Relaxed point defects in PtPb2Br6 (P21/c)

Each is one defect in a periodic cell, named by the atoms that it adds and removes. Nearby atoms may have rearranged, and its site needn't be the most stable one. Unless it was free, the lattice is the bulk crystal's, which may come from another functional.

One interstitial H atom (Br36HPb12Pt6, charge -3), loosely relaxed in r2SCAN+rVV10:
55
Lattice="-0.0982 6.5387 -8.6414 -9.3107 6.5387 -0.0294 9.4089 6.5387 8.6708" pbc="T T T"
Br -5.384 9.114 -6.903
Br -0.259 5.987 -6.448
Br -4.075 12.193 -5.53
Pb -6.741 13.384 -5.366
Br -2.317 9.038 -4.744
Pt -0.058 9.843 -4.258
Br -7.641 10.793 -4.201
Br 2.26 10.563 -3.894
Pb -2.051 5.706 -3.684
Br -5.077 7.303 -3.166
Br 0.413 7.765 -3.063
Pb -2.604 12.728 -3.017
Br -5.314 13.87 -2.68
Br 0.238 14.569 -2.578
Br -3.969 4.116 -1.745
Br -4.1 10.577 -1.575
H -0.111 1.509 -1.344
Br -0.469 4.563 -1.309
Br 5.378 10.501 -1.345
Br -0.432 10.969 -1.282
Pb -6.862 8.339 -1.028
Pb 2.644 9.369 -0.934
Br -2.342 7.288 -0.259
Br 6.355 13.98 -0.26
Pt 0 0.712 -0.017
Pt -0.023 6.546 0.041
Pt 0.085 12.941 0.049
Br -2.282 13.599 0.047
Br 2.442 12.253 0.126
Br -6.181 5.799 0.342
Br 2.28 5.765 0.346
Pb -2.638 10.132 0.942
Pb -2.607 3.587 0.968
Br 0.427 2.681 1.338
Br 0.658 14.974 1.301
Br 0.43 8.54 1.353
Br 4.128 8.838 1.524
Br -5.278 9.03 1.542
Pb 7.452 10.188 1.583
Br 5.466 12.028 2.669
Br -0.36 11.613 2.799
Br 5.221 5.562 2.985
Pb 2.629 6.881 3.145
Pb 2.715 13.204 3.209
Br -0.425 5.445 3.277
Br -2.276 9.015 4.048
Br 6.633 8.782 4.115
Pt 8.725 9.96 4.255
Pt 0.004 9.8 4.408
Br 2.353 10.475 4.66
Br 0.675 14.106 5.02
Pb 6.699 6.106 5.746
Br 3.951 7.318 5.872
Br -0.094 11.602 7.44
Pb 2.843 9.614 7.638

One interstitial H atom (Br36HPb12Pt6, charge -2, atomic moments summing to 0.9 μB), loosely relaxed in r2SCAN+rVV10:
55
Lattice="-0.0982 6.5387 -8.6414 -9.3107 6.5387 -0.0294 9.4089 6.5387 8.6708" pbc="T T T"
Br -0.597 6.013 -6.304
Br -4.2 12.186 -5.689
Pb -6.929 13.444 -5.392
Br -2.354 9.079 -4.693
Pt -0.062 9.831 -4.308
Br -7.739 10.761 -4.247
Br 2.271 10.531 -4.002
Pb -2.204 5.766 -3.572
Pb -2.582 12.783 -3.221
Br 0.384 7.788 -3.036
Br -5.341 7.485 -2.915
Br -5.288 13.911 -2.794
Br 0.331 14.379 -2.811
Br -4.056 10.661 -1.616
Br -4.111 4.322 -1.472
H -8.635 7.339 -1.43
Br -0.465 4.539 -1.251
Br 5.373 10.577 -1.284
Br -0.409 11.03 -1.336
Pb -6.728 9.468 -1.166
Br -0.343 17.708 -1.178
Pb 2.625 16.106 -0.963
Pb 2.741 9.425 -0.929
Br -2.259 7.315 -0.246
Br -2.263 13.707 -0.147
Pt 0.048 6.556 0.032
Pt -9.093 6.844 -0.032
Pt 0.069 12.981 0.044
Br 2.357 5.782 0.334
Br 2.386 12.216 0.302
Br -6.727 5.774 0.414
Pb -2.493 10.134 0.924
Pb -2.578 3.704 1.09
Br 0.677 2.459 1.255
Br 0.507 8.558 1.329
Br -5.154 8.905 1.3
Br 0.602 14.989 1.365
Br 4.155 8.814 1.547
Br 4.146 15.44 1.547
Pb 7.26 10.093 1.747
Br -0.39 11.619 2.831
Br 5.318 12.096 2.789
Br 5.238 5.557 2.936
Br -0.414 5.368 3.107
Pb 2.681 6.892 3.34
Pb 2.616 13.296 3.369
Br -2.286 9.002 3.994
Pt 0.016 9.747 4.349
Br 6.428 8.898 4.4
Pt 8.561 10 4.405
Br 2.351 10.456 4.63
Br 0.392 14.102 5.081
Pb 6.815 6.011 5.573
Br 4.014 7.219 6.017
Br 7.165 7.654 8.112
